Relaxed crystal structures

NaAgSe (Pnma), relaxed in r2SCAN:
{"group": "Pnma", "cell": {"a": 7.326, "b": 4.272, "c": 8.174}, "sites": [["Na", "4c", 0.0352, 0.25, 0.675], ["Ag", "4c", 0.1273, 0.25, 0.0559], ["Se", "4c", 0.2525, 0.25, 0.3722]]}

SnSeS (P21/m), relaxed in r2SCAN:
{"group": "P2_1/m", "cell": {"a": 6.498, "b": 3.76, "c": 6.454, "beta": 90.69}, "sites": [["Sn", "2e", 0.2537, 0.25, -0.0009], ["S", "2e", 0.585, 0.25, 0.2233], ["Se", "2e", 0.9134, 0.25, 0.753]]}

ThSeS (P21/m), relaxed in r2SCAN:
{"group": "P2_1/m", "cell": {"a": 7.434, "b": 4.291, "c": 6.328, "beta": 91.04}, "sites": [["Th", "2e", 0.2546, 0.25, -0.0067], ["S", "2e", 0.5846, 0.25, 0.213], ["Se", "2e", 0.9106, 0.25, 0.7617]]}
